Relaxed structures from a DFT study of Zn on Al's site next to interstitial H in AlN (P63mc)

They can include metastable forms and reference structures, such as a clean host or a free molecule. Learned potentials proposed many of the starting structures, and made any amorphous part.

A periodic cell (Al149HN150Zn, charge +1, net moment 1 μB), relaxed in DD-r2SCAN (23.6% exact exchange):
301
Lattice="15.468 0 0 -7.734 13.3956 0 0 0 14.8518" pbc="T T T"
Al -0.01 1.792 0.003
Al 3.045 1.826 0.028
Al 9.293 1.778 0.003
Al 12.379 1.787 0.002
Al -1.553 4.466 0.001
Al 1.535 4.476 0.002
Al 4.62 4.498 0.005
Al 7.732 4.481 0.003
Al -3.096 7.139 0.001
Al -0.005 7.142 0.001
Al 9.283 7.148 0.002
Al 3.085 7.154 0.003
Al 6.183 7.151 -0.001
Al -4.641 9.812 0.003
Al -1.543 9.809 0.002
Al 1.551 9.812 0.003
Al 4.641 9.824 0
Al 7.734 9.825 0.001
Al -3.084 12.441 0.028
Al -6.189 12.502 0.005
Al 0.017 12.469 0.005
Al 3.097 12.497 -0.001
Al 6.188 12.502 0.001
H 6.167 1.777 1.135
N 0.001 1.787 1.892
N 3.099 1.787 1.903
N 9.271 1.779 1.894
N 12.374 1.786 1.892
N -1.55 4.464 1.891
N 1.548 4.463 1.894
N 4.639 4.467 1.898
N 7.723 4.461 1.894
N 10.818 4.46 1.89
N -3.096 7.143 1.891
N -0.004 7.143 1.891
N 3.089 7.145 1.894
N 6.185 7.144 1.892
N 9.28 7.145 1.892
N -4.64 9.824 1.892
N -1.548 9.826 1.894
N 1.545 9.82 1.894
N 4.64 9.824 1.891
N 7.735 9.825 1.891
N -6.183 12.505 1.895
N -3.091 12.508 1.903
N 0 12.502 1.898
N 3.092 12.502 1.892
N 6.189 12.504 1.891
N 6.177 1.781 2.137
Al 1.536 0.892 2.487
Al 7.781 0.859 2.541
Al 10.833 0.891 2.478
Al 13.92 0.892 2.477
Al -0.004 3.574 2.478
Al 3.091 3.58 2.495
Al 6.181 3.631 2.542
Al 9.276 3.57 2.483
Al 12.371 3.572 2.476
Al -1.55 6.25 2.477
Al 10.826 6.249 2.476
Al 1.543 6.253 2.478
Al 4.635 6.262 2.48
Al 7.734 6.258 2.478
Al -3.094 8.926 2.478
Al -0.001 8.927 2.478
Al 3.094 8.931 2.478
Al 6.187 8.933 2.475
Al 9.279 8.93 2.477
Al -4.647 11.601 2.487
Al -1.541 11.604 2.495
Al 1.553 11.6 2.48
Al 4.642 11.609 2.475
Al 7.732 11.609 2.477
Al 4.586 0.862 2.559
N 1.547 0.895 4.374
N 4.628 0.886 4.421
N 7.74 0.887 4.41
N 10.826 0.894 4.368
N 13.921 0.893 4.366
N -0.002 3.572 4.367
N 3.094 3.571 4.382
N 6.184 3.581 4.411
N 9.276 3.57 4.374
N 12.372 3.572 4.365
N -1.549 6.251 4.366
N 1.545 6.251 4.367
N 4.638 6.251 4.37
N 7.733 6.25 4.368
N 10.826 6.25 4.365
N -3.095 8.93 4.367
N -0.001 8.929 4.367
N 3.094 8.931 4.367
N 6.187 8.932 4.365
N 9.28 8.931 4.366
N -4.639 11.61 4.374
N -1.548 11.611 4.382
N 1.545 11.608 4.37
N 4.641 11.61 4.365
N 7.735 11.611 4.367
Al -0.005 1.788 4.954
Al 3.081 1.79 4.983
Al 6.187 1.786 4.984
Al 9.29 1.788 4.972
Al 12.376 1.787 4.951
Al -1.55 4.466 4.951
Al 1.54 4.469 4.955
Al 4.633 4.475 4.976
Al 7.74 4.473 4.973
Al 10.829 4.466 4.951
Al -3.095 7.142 4.951
Al -0.003 7.143 4.952
Al 3.09 7.147 4.952
Al 6.187 7.148 4.951
Al 9.282 7.146 4.951
Al -4.642 9.819 4.954
Al -1.548 9.817 4.955
Al 1.547 9.82 4.952
Al 4.641 9.824 4.951
Al 7.733 9.824 4.952
Al -6.19 12.501 4.957
Al -3.097 12.491 4.983
Al 0.004 12.492 4.976
Al 3.096 12.501 4.951
Al 6.187 12.502 4.952
N -0.002 1.787 6.843
N 12.376 1.787 6.84
N -1.548 4.465 6.841
N 1.542 4.467 6.843
N 10.829 4.467 6.84
N -3.095 7.144 6.841
N -0.002 7.143 6.841
N 3.09 7.146 6.84
N 6.187 7.148 6.84
N 9.282 7.146 6.84
N -4.641 9.822 6.843
N -1.548 9.819 6.842
N 1.546 9.821 6.84
N 4.641 9.824 6.841
N 7.734 9.824 6.842
N -6.188 12.502 6.845
N 3.096 12.501 6.84
N 6.188 12.503 6.842
N 3.091 1.787 6.867
N 6.187 1.787 6.871
N 9.284 1.786 6.858
N 4.637 4.469 6.861
N 7.735 4.469 6.858
N -3.095 12.5 6.867
N 0.001 12.499 6.861
Al 1.537 0.89 7.431
Al 4.639 0.893 7.443
Al 7.739 0.891 7.437
Al 10.836 0.889 7.426
Al 13.92 0.893 7.426
Al -0.004 3.574 7.427
Al 3.084 3.58 7.429
Al 6.187 3.579 7.437
Al 9.288 3.577 7.427
Al 12.375 3.573 7.426
Al -1.549 6.251 7.426
Al 1.544 6.254 7.426
Al 4.639 6.263 7.426
Al 7.734 6.261 7.426
Al 10.828 6.252 7.426
Al -3.095 8.927 7.427
Al 0 8.927 7.426
Al 3.094 8.931 7.424
Al 6.187 8.933 7.426
Al 9.279 8.931 7.426
Al -4.648 11.604 7.431
Al -1.546 11.598 7.429
Al 1.556 11.603 7.426
Al 4.643 11.609 7.426
Al 7.731 11.609 7.428
N 1.54 0.891 9.319
N 4.644 0.895 9.349
N 7.738 0.891 9.336
N 10.837 0.888 9.313
N 13.922 0.892 9.317
N -0.003 3.572 9.318
N 3.084 3.579 9.314
N 6.187 3.578 9.336
N 9.287 3.576 9.312
N 12.374 3.572 9.317
N -1.549 6.251 9.317
N 1.545 6.254 9.317
N 4.639 6.264 9.312
N 7.734 6.263 9.313
N 10.827 6.252 9.317
N -3.095 8.928 9.318
N 0.001 8.929 9.317
N 3.095 8.932 9.314
N 6.188 8.934 9.317
N 9.28 8.932 9.317
N -4.646 11.606 9.319
N -1.547 11.598 9.314
N 1.557 11.603 9.311
N 4.643 11.609 9.317
N 7.734 11.61 9.319
Al -0.006 1.788 9.901
Al 3.076 1.797 9.879
Al 6.199 1.793 9.896
Al 9.301 1.792 9.881
Al 12.379 1.786 9.9
Al -1.549 4.466 9.901
Al 1.537 4.472 9.901
Al 4.624 4.483 9.878
Al 7.749 4.481 9.882
Al 10.832 4.468 9.902
Al -3.094 7.142 9.901
Al -0.002 7.143 9.9
Al 3.09 7.15 9.899
Al 9.283 7.149 9.9
Al 6.187 7.151 9.9
Al -4.642 9.818 9.901
Al -1.546 9.813 9.901
Al 1.549 9.818 9.899
Al 4.641 9.824 9.9
Al 7.734 9.824 9.901
Al -6.191 12.501 9.902
Al -3.094 12.483 9.879
Al 0.006 12.48 9.878
Al 3.099 12.5 9.9
Al 6.187 12.502 9.901
N -0.001 1.789 11.794
N 3.078 1.799 11.774
N 6.205 1.797 11.837
N 9.309 1.793 11.767
N 12.381 1.787 11.791
N -1.55 4.465 11.793
N 1.539 4.469 11.793
N 4.611 4.49 11.761
N 7.753 4.487 11.767
N 10.829 4.466 11.794
N -3.095 7.142 11.793
N -0.004 7.142 11.792
N 6.186 7.147 11.793
N 3.086 7.15 11.789
N 9.285 7.151 11.791
N -4.639 9.822 11.794
N -1.548 9.815 11.793
N 1.548 9.815 11.789
N 4.64 9.824 11.792
N 7.735 9.826 11.793
N -6.183 12.505 11.796
N -3.091 12.483 11.774
N 0.007 12.465 11.761
N 3.094 12.501 11.793
N 6.189 12.503 11.793
Al 4.608 0.875 12.24
Al 7.814 0.837 12.295
Al 6.178 3.67 12.295
Al 1.537 0.895 12.372
Al 10.844 0.891 12.375
Al 13.922 0.892 12.376
Al -0.006 3.575 12.377
Al 3.084 3.587 12.369
Al 9.284 3.574 12.368
Al 12.374 3.572 12.376
Al -1.549 6.25 12.376
Al 1.542 6.256 12.375
Al 4.629 6.271 12.375
Al 7.74 6.267 12.375
Al 10.827 6.252 12.377
Al -3.094 8.925 12.377
Al 0.001 8.924 12.375
Al 3.094 8.931 12.376
Al 6.187 8.935 12.377
Al 9.281 8.933 12.376
Al -4.644 11.601 12.372
Al -1.54 11.594 12.368
Al 1.558 11.591 12.375
Al 4.644 11.608 12.377
Al 7.734 11.61 12.377
N 4.493 0.809 14.182
N 7.843 0.795 14.187
Zn 6.283 1.841 14.15
N 6.157 3.716 14.187
N 1.546 0.896 14.267
N 10.839 0.89 14.268
N 13.924 0.892 14.268
N -0.003 3.573 14.27
N 3.089 3.581 14.265
N 9.264 3.563 14.265
N 12.369 3.571 14.269
N -1.55 6.25 14.268
N 10.823 6.248 14.269
N 1.543 6.255 14.268
N 4.627 6.273 14.267
N 7.737 6.263 14.268
N -3.094 8.928 14.27
N 0.001 8.926 14.268
N 3.095 8.932 14.267
N 6.189 8.935 14.268
N 9.281 8.934 14.268
N -4.639 11.608 14.267
N -1.542 11.601 14.265
N 1.558 11.587 14.267
N 4.645 11.609 14.268
N 7.738 11.613 14.269
Al 10.82 4.461 14.85

A periodic cell (Al149HN150Zn), relaxed in DD-r2SCAN (23.6% exact exchange):
301
Lattice="15.468 0 0 -7.734 13.3956 0 0 0 14.8518" pbc="T T T"
Al -0.007 1.788 0.002
Al 12.38 1.788 0.002
Al -1.548 4.467 0
Al 1.548 4.464 -0.001
Al 10.825 4.464 -0.001
Al -3.093 7.143 0
Al -0.002 7.143 0
Al 3.088 7.149 0.002
Al 9.285 7.149 0.002
Al -4.643 9.817 0.002
Al -1.548 9.825 -0.001
Al 1.548 9.817 0.002
Al 4.639 9.823 0
Al 7.734 9.823 0
Al 6.186 12.503 0
H 6.186 1.787 1.16
N -0.003 1.788 1.894
N 3.094 1.784 1.897
N 9.279 1.784 1.897
N 12.376 1.788 1.894
N -1.548 4.466 1.892
N 1.549 4.464 1.893
N 4.642 4.465 1.897
N 7.73 4.465 1.897
N 10.824 4.464 1.893
N -3.093 7.144 1.892
N -0.002 7.144 1.892
N 3.09 7.145 1.894
N 6.186 7.144 1.893
N 9.283 7.145 1.894
N -4.641 9.82 1.894
N -1.548 9.827 1.893
N 1.545 9.82 1.894
N 4.639 9.823 1.892
N 7.734 9.823 1.892
N -6.187 12.503 1.893
N -3.096 12.505 1.897
N 0.001 12.505 1.897
N 3.092 12.503 1.893
N 6.186 12.503 1.892
N 6.186 1.786 2.162
Al 1.539 0.894 2.475
Al 4.587 0.863 2.539
Al 7.786 0.863 2.539
Al 10.833 0.894 2.475
Al 13.92 0.893 2.476
Al -0.001 3.574 2.475
Al 3.094 3.571 2.48
Al 6.186 3.634 2.539
Al 9.279 3.571 2.48
Al 12.374 3.574 2.475
Al -1.548 6.251 2.476
Al 1.545 6.251 2.475
Al 4.636 6.257 2.475
Al 7.737 6.257 2.475
Al 10.828 6.251 2.475
Al -3.093 8.93 2.475
Al -0.002 8.93 2.475
Al 3.093 8.931 2.476
Al 6.186 8.931 2.474
Al 9.28 8.931 2.476
Al -4.644 11.604 2.475
Al -1.548 11.611 2.48
Al 1.549 11.604 2.475
Al 4.64 11.609 2.474
Al 7.733 11.609 2.474
N 1.545 0.894 4.368
N 4.627 0.886 4.411
N 7.746 0.886 4.411
N 10.828 0.894 4.368
N 13.92 0.892 4.367
N -0.001 3.573 4.366
N 3.094 3.572 4.374
N 6.186 3.587 4.411
N 9.279 3.572 4.374
N 12.374 3.573 4.366
N -1.548 6.251 4.367
N 1.545 6.252 4.366
N 4.638 6.252 4.368
N 7.735 6.252 4.368
N 10.827 6.252 4.366
N -3.094 8.93 4.366
N -0.001 8.93 4.366
N 3.094 8.931 4.367
N 6.186 8.931 4.365
N 9.279 8.931 4.367
N -4.641 11.608 4.368
N -1.548 11.611 4.374
N 1.546 11.608 4.368
N 4.64 11.609 4.365
N 7.733 11.609 4.365
Al 6.186 7.146 4.95
Al -6.19 12.502 4.95
Al 3.095 12.502 4.95
Al -0.003 1.787 4.95
Al 3.083 1.788 4.971
Al 6.186 1.786 4.972
Al 9.29 1.788 4.971
Al 12.376 1.787 4.95
Al -1.548 4.466 4.951
Al 1.543 4.467 4.95
Al 4.633 4.473 4.971
Al 7.74 4.473 4.971
Al 10.829 4.467 4.95
Al -3.094 7.144 4.951
Al -0.001 7.144 4.951
Al 3.091 7.146 4.95
Al 9.282 7.146 4.95
Al -4.642 9.821 4.95
Al -1.548 9.821 4.95
Al 1.547 9.821 4.95
Al 4.64 9.824 4.95
Al 7.733 9.824 4.95
Al -3.097 12.493 4.971
Al 0.002 12.493 4.971
Al 6.186 12.502 4.95
N -0.002 1.787 6.84
N 12.375 1.787 6.84
N -1.548 4.466 6.841
N 1.543 4.467 6.84
N 10.83 4.467 6.84
N -3.094 7.144 6.841
N -0.001 7.144 6.841
N 3.091 7.146 6.84
N 6.186 7.147 6.84
N 9.282 7.146 6.84
N -4.641 9.822 6.84
N -1.548 9.82 6.84
N 1.546 9.822 6.84
N 4.64 9.824 6.841
N 7.733 9.824 6.841
N -6.19 12.502 6.84
N 3.095 12.502 6.84
N 6.186 12.502 6.841
N 3.088 1.787 6.856
N 6.186 1.786 6.858
N 9.284 1.787 6.856
N 4.637 4.469 6.856
N 7.736 4.469 6.856
N -3.096 12.498 6.856
N 0.001 12.498 6.856
Al 1.539 0.89 7.427
Al 4.638 0.892 7.434
Al 7.735 0.892 7.434
Al 10.833 0.89 7.427
Al 13.92 0.893 7.426
Al -0.002 3.573 7.426
Al 3.086 3.576 7.428
Al 6.186 3.574 7.434
Al 9.287 3.576 7.428
Al 12.375 3.573 7.426
Al -1.548 6.251 7.426
Al 1.545 6.252 7.426
Al 4.639 6.259 7.427
Al 7.734 6.259 7.427
Al 10.828 6.252 7.426
Al -3.095 8.929 7.426
Al 0 8.929 7.426
Al 3.093 8.931 7.426
Al 6.186 8.932 7.427
Al 9.28 8.931 7.426
Al -4.647 11.605 7.427
Al -1.548 11.602 7.428
Al 1.552 11.605 7.427
Al 4.641 11.609 7.427
Al 7.732 11.609 7.427
N 1.539 0.889 9.313
N 4.639 0.893 9.328
N 7.734 0.893 9.328
N 10.834 0.889 9.313
N 13.92 0.892 9.315
N -0.002 3.572 9.316
N 3.086 3.576 9.311
N 6.186 3.573 9.328
N 9.287 3.576 9.311
N 12.375 3.572 9.316
N -1.548 6.251 9.317
N 1.545 6.253 9.316
N 4.639 6.26 9.313
N 7.733 6.26 9.313
N 10.827 6.252 9.316
N -3.095 8.929 9.316
N 0 8.929 9.316
N 3.094 8.931 9.315
N 6.186 8.932 9.317
N 9.279 8.931 9.315
N -4.648 11.605 9.313
N -1.548 11.601 9.311
N 1.553 11.605 9.313
N 4.641 11.609 9.317
N 7.732 11.609 9.317
Al -0.004 1.786 9.902
Al 3.08 1.791 9.886
Al 6.186 1.786 9.913
Al 9.292 1.791 9.886
Al 12.376 1.786 9.902
Al -1.548 4.466 9.902
Al 1.542 4.468 9.903
Al 4.63 4.474 9.886
Al 7.743 4.474 9.886
Al 10.831 4.468 9.903
Al -3.094 7.144 9.902
Al -0.001 7.144 9.902
Al 3.091 7.147 9.902
Al 6.186 7.147 9.903
Al 9.282 7.147 9.902
Al -4.642 9.821 9.902
Al -1.548 9.819 9.903
Al 1.547 9.821 9.902
Al 4.64 9.824 9.902
Al 7.733 9.824 9.902
Al -6.19 12.501 9.903
Al -3.097 12.49 9.886
Al 0.002 12.49 9.886
Al 3.095 12.501 9.903
Al 6.186 12.503 9.902
N -0.006 1.788 11.791
N 3.069 1.795 11.767
N 6.186 1.786 11.827
N 9.304 1.795 11.767
N 12.379 1.788 11.791
N -1.548 4.466 11.792
N 1.541 4.468 11.793
N 4.62 4.482 11.767
N 7.753 4.482 11.767
N 10.831 4.468 11.793
N -3.093 7.144 11.792
N -0.002 7.144 11.792
N 3.089 7.148 11.791
N 6.186 7.144 11.795
N 9.284 7.148 11.791
N -4.642 9.818 11.791
N -1.548 9.818 11.793
N 1.547 9.818 11.791
N 4.64 9.823 11.793
N 7.733 9.823 11.793
N -6.188 12.503 11.795
N -3.099 12.477 11.767
N 0.004 12.477 11.767
N 3.093 12.503 11.795
N 6.186 12.503 11.793
Al 4.581 0.859 12.328
Al 7.792 0.859 12.328
Al 6.186 3.64 12.328
Al 1.536 0.895 12.379
Al 10.837 0.895 12.379
Al 13.92 0.893 12.378
Al -0.003 3.573 12.378
Al 3.09 3.574 12.372
Al 9.283 3.574 12.372
Al 12.375 3.573 12.378
Al -1.548 6.251 12.377
Al 1.544 6.253 12.378
Al 4.633 6.259 12.379
Al 7.74 6.259 12.379
Al 10.828 6.253 12.378
Al -3.095 8.929 12.378
Al 0 8.929 12.378
Al 3.093 8.93 12.378
Al 6.186 8.931 12.379
Al 9.28 8.93 12.378
Al -4.644 11.6 12.379
Al -1.548 11.606 12.372
Al 1.549 11.6 12.379
Al 4.64 11.609 12.379
Al 7.733 11.609 12.379
N 4.516 0.822 14.199
N 7.857 0.822 14.199
Zn 6.186 1.786 14.225
N 6.186 3.715 14.199
N 1.526 0.895 14.27
N 10.847 0.895 14.27
N 13.92 0.893 14.269
N -0.002 3.574 14.269
N 3.093 3.572 14.266
N 9.279 3.572 14.266
N 12.375 3.574 14.269
N -1.548 6.251 14.268
N 1.544 6.252 14.269
N 4.628 6.268 14.27
N 7.745 6.268 14.27
N 10.829 6.252 14.269
N -3.093 8.928 14.269
N -0.002 8.928 14.269
N 3.093 8.93 14.269
N 6.186 8.933 14.269
N 9.28 8.93 14.269
N -4.65 11.591 14.27
N -1.548 11.61 14.266
N 1.555 11.591 14.27
N 4.641 11.609 14.269
N 7.731 11.609 14.269
Al 3.084 1.78 14.847
Al 9.289 1.78 14.847
Al 4.64 4.476 14.847
Al 7.732 4.476 14.847
Al 6.186 7.145 14.849
Al -6.188 12.503 14.849
Al -3.104 12.498 14.847
Al 0.009 12.498 14.847
Al 3.093 12.503 14.849

A periodic cell (Al149HN150Zn, charge -2), relaxed in DD-r2SCAN (23.6% exact exchange):
301
Lattice="15.468 0 0 -7.734 13.3956 0 0 0 14.8518" pbc="T T T"
Al -0.002 1.789 0.003
Al 3.094 1.785 0.003
Al 6.189 1.788 0.004
Al 9.29 1.758 -0.001
Al 12.357 1.762 0.003
Al -1.55 4.466 0
Al 1.543 4.465 0.004
Al 4.642 4.464 0.003
Al 7.733 4.465 0
Al 10.826 4.46 0.002
Al -3.091 7.148 0.002
Al 9.275 7.147 0.002
Al 0.012 7.17 0.003
Al 6.169 7.167 0.002
Al -4.641 9.824 0
Al -1.519 9.829 -0.001
Al 7.704 9.827 0.002
Al 4.505 9.901 0.038
Al -6.186 12.501 0.003
Al -3.095 12.499 0.004
Al 1.668 9.892 0.051
Al 3.094 12.363 0.051
H 3.093 10.717 0.611
N -0.103 12.562 1.848
N 0.002 1.788 1.895
N 3.091 1.787 1.893
N 6.176 1.805 1.894
N 9.276 1.797 1.894
N 12.388 1.814 1.895
N -1.548 4.466 1.892
N 1.546 4.461 1.895
N 4.64 4.463 1.894
N 7.733 4.468 1.892
N 10.825 4.47 1.895
N -3.099 7.143 1.895
N -0.018 7.118 1.895
N 3.105 7.124 1.89
N 6.193 7.136 1.897
N 9.28 7.144 1.894
N 1.519 9.682 1.908
N -4.644 9.822 1.892
N -1.559 9.821 1.894
N 7.743 9.821 1.897
N -6.186 12.503 1.894
N -3.116 12.502 1.894
N 6.21 12.502 1.89
N 3.202 12.597 1.908
N 4.675 9.803 1.953
Al 1.546 0.892 2.474
Al 4.643 0.891 2.471
Al 7.729 0.885 2.467
Al 10.836 0.91 2.48
Al 13.914 0.889 2.468
Al -0.003 3.573 2.474
Al 3.093 3.573 2.474
Al 6.186 3.576 2.476
Al 9.278 3.57 2.472
Al 12.376 3.579 2.475
Al -1.552 6.246 2.475
Al 7.734 6.25 2.474
Al 1.546 6.258 2.468
Al 4.642 6.251 2.474
Al 10.825 6.252 2.476
Al -3.094 8.933 2.472
Al -0.011 8.914 2.479
Al 3.087 8.931 2.483
Al 6.197 8.924 2.484
Al 9.281 8.93 2.474
Al -4.644 11.608 2.476
Al -1.543 11.617 2.467
Zn 1.557 11.603 2.49
Al 4.636 11.615 2.483
Al 7.735 11.608 2.474
N 1.547 0.893 4.367
N 4.637 0.894 4.366
N 7.729 0.899 4.369
N 10.829 0.913 4.383
N 13.922 0.896 4.367
N -0.002 3.573 4.368
N 3.093 3.571 4.367
N 6.187 3.576 4.37
N 9.279 3.577 4.368
N 12.374 3.579 4.37
N -1.554 6.247 4.37
N 1.544 6.248 4.367
N 4.643 6.247 4.37
N 7.737 6.249 4.369
N 10.825 6.252 4.37
N -3.099 8.929 4.368
N -0.017 8.919 4.382
N 3.096 8.919 4.386
N 6.201 8.922 4.382
N 9.284 8.928 4.369
N -4.644 11.607 4.37
N -1.555 11.61 4.369
N 4.651 11.612 4.386
N 7.739 11.608 4.37
N 1.543 11.611 4.524
Al -0.002 1.786 4.946
Al 3.093 1.786 4.948
Al 6.188 1.785 4.945
Al 9.278 1.785 4.947
Al 12.373 1.79 4.949
Al 1.545 4.466 4.946
Al 4.64 4.465 4.949
Al -0.004 7.143 4.949
Al 3.093 7.143 4.948
Al -1.547 9.826 4.947
Al 1.542 9.824 4.946
Al 4.641 9.823 4.938
Al -6.187 12.502 4.949
Al -3.093 12.501 4.945
Al 3.09 12.506 4.946
Al 6.188 12.503 4.948
Al -1.549 4.466 4.952
Al 7.734 4.465 4.951
Al 10.826 4.465 4.951
Al -3.095 7.145 4.95
Al 6.189 7.141 4.951
Al 9.28 7.144 4.952
Al -4.64 9.822 4.951
Al 7.737 9.823 4.951
Al 0.002 12.501 4.955
N 0.002 1.788 6.839
N 3.091 1.787 6.84
N 6.181 1.792 6.839
N 9.277 1.792 6.842
N 12.379 1.794 6.841
N -1.548 4.465 6.845
N 1.545 4.462 6.839
N 4.639 4.462 6.841
N 7.733 4.467 6.844
N 10.826 4.467 6.844
N -3.096 7.144 6.844
N -0.005 7.135 6.841
N 3.094 7.133 6.841
N 6.189 7.139 6.842
N 9.28 7.144 6.845
N -4.643 9.823 6.844
N -1.554 9.823 6.842
N 4.644 9.821 6.837
N 7.739 9.823 6.842
N -6.186 12.505 6.841
N -3.102 12.504 6.839
N 6.197 12.507 6.842
N 1.543 9.802 6.852
N -0.023 12.515 6.857
N 3.11 12.516 6.852
Al 1.545 0.894 7.424
Al 4.639 0.893 7.422
Al 7.73 0.898 7.423
Al 10.829 0.897 7.419
Al 13.92 0.896 7.421
Al -0.001 3.572 7.425
Al 3.092 3.572 7.424
Al 6.186 3.573 7.425
Al 9.279 3.572 7.427
Al 12.374 3.573 7.428
Al 1.543 6.249 7.421
Al 4.641 6.249 7.422
Al -1.548 6.251 7.428
Al 7.733 6.251 7.43
Al 10.826 6.251 7.429
Al -3.094 8.931 7.427
Al -0.003 8.926 7.419
Al 3.093 8.927 7.413
Al 6.187 8.93 7.417
Al 9.28 8.931 7.43
Al -4.642 11.61 7.425
Al -1.553 11.61 7.423
Al 1.546 11.61 7.377
Al 4.643 11.611 7.413
Al 7.736 11.609 7.422
N 1.545 0.894 9.315
N 4.637 0.894 9.313
N 7.731 0.904 9.31
N 10.827 0.902 9.307
N 13.921 0.9 9.308
N -0.002 3.573 9.316
N 3.092 3.572 9.315
N 6.186 3.574 9.315
N 9.279 3.576 9.318
N 12.373 3.574 9.319
N 1.54 6.247 9.308
N 4.645 6.247 9.31
N -1.55 6.251 9.319
N 7.733 6.252 9.321
N 10.826 6.252 9.32
N -3.098 8.929 9.318
N -0.008 8.925 9.307
N 3.096 8.924 9.301
N 6.191 8.928 9.305
N 9.279 8.93 9.321
N -4.643 11.608 9.315
N -1.558 11.606 9.31
N 1.542 11.611 9.283
N 4.647 11.61 9.301
N 7.739 11.607 9.31
Al -0.003 1.786 9.902
Al 3.093 1.786 9.902
Al 6.186 1.787 9.9
Al 9.282 1.785 9.902
Al 12.37 1.784 9.904
Al -1.549 4.466 9.906
Al 1.545 4.466 9.902
Al 4.64 4.466 9.902
Al 7.733 4.466 9.906
Al 10.826 4.465 9.906
Al -3.095 7.145 9.906
Al 0 7.148 9.904
Al 3.092 7.139 9.884
Al 6.184 7.149 9.906
Al 9.279 7.145 9.907
Al -4.642 9.823 9.906
Al -1.545 9.822 9.902
Al 1.545 9.827 9.875
Al 4.64 9.823 9.884
Al 7.728 9.823 9.906
Al -6.189 12.502 9.902
Al -3.095 12.502 9.9
Al -0.002 12.503 9.873
Al 3.089 12.502 9.875
Al 6.19 12.506 9.884
N -0.018 12.513 11.75
N 0.001 1.789 11.79
N 3.092 1.787 11.791
N 6.181 1.79 11.786
N 9.283 1.785 11.787
N 12.372 1.783 11.792
N -1.549 4.466 11.795
N 1.544 4.462 11.79
N 4.64 4.463 11.789
N 7.733 4.467 11.795
N 10.826 4.466 11.795
N -3.095 7.145 11.795
N 0.001 7.147 11.792
N 3.092 7.123 11.758
N 9.278 7.145 11.796
N 6.183 7.151 11.795
N -4.643 9.823 11.795
N -1.546 9.822 11.787
N 1.546 9.825 11.753
N 4.638 9.824 11.758
N 7.726 9.823 11.795
N -6.186 12.504 11.789
N -3.101 12.505 11.786
N 3.091 12.501 11.753
N 6.205 12.514 11.758
Al 3.09 8.918 12.343
Al 1.532 11.617 12.349
Al 4.649 11.618 12.343
Al 1.545 0.893 12.378
Al 4.641 0.892 12.378
Al 7.732 0.89 12.369
Al 10.825 0.869 12.395
Al 13.919 0.89 12.378
Al -0.002 3.573 12.38
Al 3.092 3.573 12.378
Al 6.186 3.571 12.379
Al 9.28 3.565 12.383
Al 12.371 3.565 12.383
Al -1.543 6.257 12.383
Al 1.548 6.254 12.378
Al 4.635 6.253 12.377
Al 7.727 6.256 12.384
Al 10.826 6.252 12.383
Al -3.088 8.934 12.383
Al 0.019 8.944 12.395
Al 6.162 8.944 12.404
Al 9.273 8.934 12.384
Al -4.641 11.611 12.379
Al -1.545 11.612 12.369
Al 7.729 11.613 12.377
N 7.721 0.914 14.249
N 3.096 8.84 14.181
N -1.572 11.61 14.249
N 1.467 11.655 14.189
N 4.72 11.652 14.181
N 1.548 0.895 14.269
N 4.637 0.894 14.269
N 10.825 0.861 14.271
N 13.931 0.906 14.266
N -0.001 3.572 14.269
N 3.092 3.57 14.269
N 6.185 3.574 14.267
N 9.28 3.569 14.271
N 12.372 3.568 14.27
N 1.541 6.236 14.266
N 4.644 6.235 14.264
N -1.545 6.255 14.27
N 7.727 6.257 14.272
N 10.825 6.252 14.272
N -3.091 8.932 14.271
N 0.027 8.948 14.271
N 9.272 8.933 14.272
N 6.148 8.952 14.287
N -4.644 11.61 14.267
N 7.75 11.614 14.264
Al 3.093 7.133 14.844
Al -0.02 12.514 14.848
Al 6.196 12.508 14.844
